Relaxed point defects in Nb3B2 (P4/mbm)

Each is one defect in a periodic cell, named by the atoms that it adds and removes. Nearby atoms may have rearranged, and its site needn't be the most stable one. Unless it was free, the lattice is the bulk crystal's, which may come from another functional.

Os in place of one Nb atom (B24Nb35Os), relaxed in r2SCAN:
60
Lattice="-6.2058 -6.2058 -3.2963 -12.4117 0 -6.5926 0 0 -9.8889" pbc="T T T"
Nb -16.63 -5.105 -18.127
Nb -18.613 -6.203 -16.481
B -14.859 -5.542 -16.483
B -13.057 -2.398 -16.48
Nb -16.621 -5.096 -14.832
Nb -10.403 -5.091 -14.834
Nb -13.514 -4.2 -14.829
Nb -11.309 -1.984 -14.833
Nb -18.614 -6.204 -13.182
Nb -12.401 -6.202 -13.185
B -8.601 -5.553 -13.185
B -14.855 -5.546 -13.182
B -11.745 -3.752 -13.188
Nb -15.51 -3.1 -13.184
Nb -9.294 -3.107 -13.184
B -6.857 -2.464 -13.184
B -13.064 -2.444 -13.179
B -9.961 -0.657 -13.18
Nb -16.626 -5.103 -11.536
Nb -10.404 -5.093 -11.532
Nb -13.514 -4.207 -11.536
Nb -7.301 -4.216 -11.535
Nb -11.301 -1.988 -11.537
Nb -5.088 -1.999 -11.536
Nb -8.196 -1.103 -11.536
Os -18.614 -6.204 -9.889
Nb -12.414 -6.205 -9.886
B -14.874 -5.548 -9.886
B -8.648 -5.545 -9.883
B -11.751 -3.756 -9.884
B -5.54 -3.757 -9.884
Nb -15.518 -3.113 -9.887
Nb -9.305 -3.101 -9.888
Nb -3.091 -3.088 -9.888
B -13.068 -2.445 -9.891
B -6.858 -2.446 -9.89
B -9.961 -0.656 -9.892
B -3.734 -0.653 -9.888
Nb -10.413 -5.098 -8.238
Nb -13.521 -4.202 -8.239
Nb -7.308 -4.213 -8.238
Nb -11.309 -1.985 -8.24
Nb -5.096 -1.993 -8.239
Nb -8.206 -1.107 -8.243
Nb -1.983 -1.097 -8.24
Nb -12.408 -6.204 -6.591
B -8.648 -5.544 -6.595
B -5.544 -3.757 -6.595
B -11.752 -3.738 -6.59
Nb -9.316 -3.095 -6.591
B -6.865 -2.449 -6.587
B -3.755 -0.655 -6.593
B -10.007 -0.649 -6.591
Nb -7.3 -4.218 -4.942
Nb -5.096 -2.001 -4.947
Nb -8.208 -1.109 -4.941
Nb -1.988 -1.105 -4.944
B -5.551 -3.803 -3.296
B -3.75 -0.659 -3.29
Nb -1.98 -1.095 -1.647

Os in place of one B atom (B23Nb36Os), relaxed in r2SCAN:
60
Lattice="-6.2058 -6.2058 -3.2963 -12.4117 0 -6.5926 0 0 -9.8889" pbc="T T T"
Nb -18.609 -6.199 -19.767
Nb -16.627 -5.108 -18.121
Nb -18.603 -6.203 -16.485
Nb -12.483 -6.193 -16.48
B -14.872 -5.553 -16.481
Nb -15.506 -3.105 -16.471
B -13.051 -2.453 -16.472
Nb -16.61 -5.106 -14.832
Nb -13.517 -4.205 -14.819
Nb -11.302 -1.986 -14.828
Nb -10.39 -5.01 -14.745
Nb -12.41 -6.202 -13.173
B -14.86 -5.55 -13.184
B -8.647 -5.55 -13.17
B -11.76 -3.747 -13.175
Nb -15.509 -3.103 -13.191
Nb -9.299 -3.094 -13.17
B -13.054 -2.456 -13.187
B -6.874 -2.453 -13.176
B -9.957 -0.658 -13.181
Nb -16.63 -5.099 -11.543
Nb -10.41 -5.1 -11.533
Nb -13.515 -4.216 -11.541
Nb -7.32 -4.222 -11.534
Nb -11.293 -1.996 -11.539
Nb -8.208 -1.118 -11.524
Nb -5.158 -2.068 -11.438
Nb -12.409 -6.201 -9.897
B -14.858 -5.562 -9.889
B -8.643 -5.551 -9.899
B -5.544 -3.78 -9.865
B -11.76 -3.743 -9.899
Nb -15.499 -3.162 -9.89
Nb -9.303 -3.09 -9.898
B -13.058 -2.449 -9.892
B -6.881 -2.443 -9.867
B -9.959 -0.655 -9.885
B -3.742 -0.648 -9.869
Nb -12.375 -0.005 -9.892
Nb -10.384 -5.013 -8.327
Nb -13.505 -4.196 -8.246
Nb -7.294 -4.195 -8.249
Nb -11.293 -1.985 -8.241
Nb -5.094 -1.991 -8.239
Nb -8.207 -1.095 -8.24
Nb -1.987 -1.106 -8.239
B -8.499 -5.428 -6.591
B -5.55 -3.78 -6.62
B -11.762 -3.746 -6.586
Nb -9.311 -3.073 -6.592
B -6.882 -2.449 -6.62
B -9.968 -0.652 -6.595
B -3.742 -0.653 -6.608
Nb -5.166 -2.07 -5.042
Nb -8.207 -1.119 -4.956
Nb -1.905 -1.104 -5.009
Nb -7.308 -4.202 -4.937
B -5.558 -3.77 -3.291
Os -3.887 -0.682 -3.295
Nb -1.911 -1.096 -1.579
